Relaxed structures from a DFT study of these cases:
- the reaction O-H* + HfI4 → O-HfI3* + HI at a full inhibitor layer of (dimethylamino)trimethylsilane (bound by SiMe3(NMe2) + H* → SiC3H9* + C2H7N; 2.5 per nm²), less one molecule per cell, on amorphous HfO2 with 6.7 OH per nm²
- the reaction HfI4 → HfI4* (between the inhibitors) at a full inhibitor layer of (dimethylamino)trimethylsilane (bound by SiMe3(NMe2) + H* → SiC3H9* + C2H7N; 2.5 per nm²), less one molecule per cell, on amorphous HfO2 with 6.7 OH per nm²
- HfI4 adsorbed on a full inhibitor layer of (dimethylamino)trimethylsilane (bound by SiMe3(NMe2) + H* → SiC3H9* + C2H7N; 2.5 per nm²), less one molecule per cell, on amorphous HfO2 with 6.7 OH per nm²
- the reaction O-[C3H9Si]* + HfI4 → O-HfI3* + [C3H9Si]I at a full inhibitor layer of (dimethylamino)trimethylsilane (bound by SiMe3(NMe2) + H* → SiC3H9* + C2H7N; 2.5 per nm²), less one molecule per cell, on amorphous HfO2 with 6.7 OH per nm²
- HfI4 adsorbed on a full inhibitor layer of (dimethylamino)trimethylsilane (bound by SiMe3(NMe2) + H* → SiC3H9* + C2H7N; 2.5 per nm²) on amorphous HfO2 with 6.7 OH per nm²
- the reaction O-[C3H9Si]* + HfI4 → O-HfI3* + [C3H9Si]I at a full inhibitor layer of (dimethylamino)trimethylsilane (bound by SiMe3(NMe2) + H* → SiC3H9* + C2H7N; 2.5 per nm²) on amorphous HfO2 with 6.7 OH per nm²
- the reaction O-H* + HfI4 → O-HfI3* + HI at a full inhibitor layer of (dimethylamino)trimethylsilane (bound by SiMe3(NMe2) + H* → SiC3H9* + C2H7N; 2.5 per nm²) on amorphous HfO2 with 6.7 OH per nm²

They can include metastable forms and reference structures, such as a clean host or a free molecule. Learned potentials proposed many of the starting structures, and made any amorphous part.

A slab (C6H30Hf29I4O63Si2), relaxed in r2SCAN+rVV10 with the first 49 atoms held:
134
Lattice="11.0452 0 0 -0.3012 10.8186 0 0 0 30" pbc="T T F"
H 3.936 6.808 6
O 4.147 7.473 6.655
H 0.503 1.544 7.021
H 2.618 3.776 7.005
O 1.034 0.885 7.479
O 1.971 3.436 7.627
H 6.892 8.544 7.691
O 1.544 9.102 7.87
O 9.528 8.735 8.066
Hf 3.057 7.979 8.209
H 4.377 10.627 8.22
O 2.018 6.307 8.3
O 4.565 9.685 8.312
O 6.901 8.257 8.61
Hf -0.088 9.996 8.559
O 10.165 4.413 8.75
Hf 2.333 1.742 8.914
O 4.261 1.958 8.916
Hf 1.026 4.792 8.981
H 6.879 6.044 8.958
O 9.872 0.572 9.287
O 6.962 5.309 9.578
O 7.571 2.533 9.751
Hf 8.725 8.243 9.782
O 1.72 0.124 9.932
Hf 5.617 9.168 10.042
O 1.548 3.061 10.13
Hf 8.717 4.309 10.109
O 3.958 7.954 10.117
Hf 5.618 2.347 10.356
O 9.403 6.454 10.389
O 10.53 9.066 10.431
O 5.564 0.263 10.567
Hf 8.797 1.012 10.78
O 7.66 9.826 10.836
O 0.983 5.385 10.872
O 5.046 4.194 10.951
O 6.887 7.56 10.973
O 9.74 2.813 11.216
Hf 6.206 5.764 11.69
O 1.466 8.172 11.661
Hf 0.733 10.249 11.7
Hf -0.152 6.857 11.828
Hf 0.517 3.438 11.92
O 7.726 4.499 11.956
O 4.279 2.079 12.061
O 6.846 1.814 12.203
Hf 3.387 7.977 12.179
O 5.192 9.052 12.168
O 9.944 0.155 12.268
O 0.964 1.464 12.331
O 4.176 6.112 12.333
Hf 5.16 0.309 12.648
O 10.297 5.031 12.593
O 2.814 10.175 12.563
Hf 4.002 4.023 12.732
Hf 7.392 8.704 12.74
O 9.402 8.085 12.773
O 2.098 3.764 13.182
O 6.752 6.863 13.464
O 6.687 10.454 13.494
Hf 7.446 3.101 13.644
O 5.708 4.179 13.67
O 0.451 9.891 13.722
O 0.382 6.878 13.899
Hf 10.787 1.061 13.995
O 3.032 8.089 14.219
O 8.855 1.73 14.254
O -0.076 3.154 14.25
O 4.415 0.275 14.544
Hf 10.197 5.152 14.573
Hf 10.167 8.58 14.745
Hf 2.264 10.092 14.725
O 8.242 4.681 14.811
O 7.967 8.762 14.821
H 5.735 4.891 14.967
O 3.189 5.078 14.995
Hf 7.924 0.122 15.146
O 1.577 1.203 15.072
O 6.566 1.828 15.156
Hf 1.834 3.322 15.226
Hf 7.37 6.714 15.368
Hf 1.959 6.792 15.358
O 9.644 10.514 15.388
O 9.42 6.833 15.61
O 3.844 2.751 15.696
O 0.755 5.106 15.756
O 5.822 5.356 15.878
O 0.989 8.559 15.856
Hf 4.97 1.172 16.262
O 6.227 7.883 16.589
O 3.179 10.395 16.621
O 6.253 10.55 16.658
Hf 4.156 4.545 16.805
H 6.14 9.559 16.762
H 6.626 3.183 16.894
H 9.939 3.628 16.917
H 5.391 7.486 16.862
O 3.244 6.55 17.043
H 10.873 2.13 17.115
O 2.231 3.72 17.334
O 5.837 2.982 17.419
H 2.68 10.264 17.431
C 10.541 3.048 17.62
H 8.355 8.842 17.671
H 3.123 6.853 17.948
H 0.38 6.374 18.01
H 9.864 2.715 18.411
Si 0.962 3.929 18.399
I 7.932 5.501 18.725
H 9.79 8.483 18.656
C 8.764 8.856 18.682
O 4.51 4.762 18.782
C 0.683 5.729 18.837
H 5.516 8.527 18.909
H 8.776 9.894 19.026
H 1.592 6.126 19.3
I 4.155 1.134 19.366
Hf 5.709 3.511 19.558
H -0.095 5.781 19.603
Si 7.706 7.836 19.818
C 5.905 8.257 19.89
H 1.274 2.013 19.971
C 1.24 3.1 20.04
I 7.957 1.802 20.17
H 5.329 7.425 20.3
H 2.147 3.441 20.543
H 5.783 9.12 20.552
H 0.388 3.361 20.676
H 9.482 7.247 21.439
C 8.445 7.58 21.496
H 8.422 8.531 22.036
I 5.37 4.392 22.136
H 7.874 6.849 22.071

A slab (C3H21Hf29I3O63Si), relaxed in r2SCAN+rVV10 with the first 49 atoms held:
120
Lattice="11.0452 0 0 -0.3012 10.8186 0 0 0 30" pbc="T T F"
H 3.936 6.808 6
O 4.147 7.473 6.655
H 0.503 1.544 7.021
H 2.618 3.776 7.005
O 1.034 0.885 7.479
O 1.971 3.436 7.627
H 6.892 8.544 7.691
O 1.544 9.102 7.87
O 9.528 8.735 8.066
Hf 3.057 7.979 8.209
H 4.377 10.627 8.22
O 2.018 6.307 8.3
O 4.565 9.685 8.312
O 6.901 8.257 8.61
Hf -0.088 9.996 8.559
O 10.165 4.413 8.75
Hf 2.333 1.742 8.914
O 4.261 1.958 8.916
Hf 1.026 4.792 8.981
H 6.879 6.044 8.958
O 9.872 0.572 9.287
O 6.962 5.309 9.578
O 7.571 2.533 9.751
Hf 8.725 8.243 9.782
O 1.72 0.124 9.932
Hf 5.617 9.168 10.042
O 1.548 3.061 10.13
Hf 8.717 4.309 10.109
O 3.958 7.954 10.117
Hf 5.618 2.347 10.356
O 9.403 6.454 10.389
O 10.53 9.066 10.431
O 5.564 0.263 10.567
Hf 8.797 1.012 10.78
O 7.66 9.826 10.836
O 0.983 5.385 10.872
O 5.046 4.194 10.951
O 6.887 7.56 10.973
O 9.74 2.813 11.216
Hf 6.206 5.764 11.69
O 1.466 8.172 11.661
Hf 0.733 10.249 11.7
Hf -0.152 6.857 11.828
Hf 0.517 3.438 11.92
O 7.726 4.499 11.956
O 4.279 2.079 12.061
O 6.846 1.814 12.203
Hf 3.387 7.977 12.179
O 5.192 9.052 12.168
O 9.952 0.152 12.262
O 0.968 1.467 12.326
O 4.174 6.112 12.329
Hf 5.156 0.305 12.647
O 10.298 5.032 12.597
O 2.815 10.178 12.566
Hf 4.012 4.017 12.739
Hf 7.387 8.694 12.738
O 9.409 8.089 12.771
O 2.101 3.776 13.174
O 6.749 6.872 13.476
O 6.69 10.454 13.475
Hf 7.454 3.115 13.629
O 5.725 4.21 13.66
O 0.459 9.896 13.722
O 0.384 6.872 13.903
Hf 10.788 1.06 13.984
O 8.862 1.737 14.238
O -0.076 3.15 14.238
O 3.023 8.094 14.229
O 4.432 0.24 14.556
Hf 10.2 5.148 14.582
Hf 10.164 8.589 14.737
Hf 2.263 10.091 14.747
O 8.247 4.685 14.828
O 7.962 8.764 14.807
H 5.732 4.965 14.945
O 3.169 5.12 14.981
Hf 7.932 0.123 15.12
O 1.574 1.209 15.062
O 6.574 1.835 15.125
Hf 1.829 3.304 15.199
Hf 7.408 6.728 15.401
Hf 1.925 6.803 15.361
O 9.646 10.517 15.379
O 3.88 2.794 15.57
O 9.451 6.839 15.604
O 0.743 5.069 15.784
O 5.798 5.431 15.857
O 0.99 8.587 15.853
Hf 4.986 1.219 16.225
O 6.281 10.58 16.634
Hf 4.117 4.602 16.744
O 3.13 10.545 16.662
H 6.551 3.392 16.797
O 6.58 7.86 16.856
H 6.247 9.619 16.881
H 10.129 3.194 17.008
O 3.111 6.51 17.077
H 0.021 1.717 17.331
O 5.798 3.097 17.335
O 2.293 3.596 17.303
H 2.656 10.43 17.49
H 6.104 7.423 17.57
C 10.708 2.659 17.765
H 3.034 6.823 17.981
H 0.361 5.998 18.255
Si 1.114 3.612 18.488
H 10.01 2.394 18.563
O 4.444 4.852 18.776
I 8.092 5.15 18.775
C 0.749 5.352 19.045
I 4.944 1.004 19.437
Hf 5.788 3.75 19.416
H 1.669 5.786 19.448
H 1.854 1.616 19.794
H 0.023 5.342 19.86
C 1.651 2.669 19.997
H 2.536 3.097 20.472
H 0.837 2.714 20.728
I 5.749 4 22.133
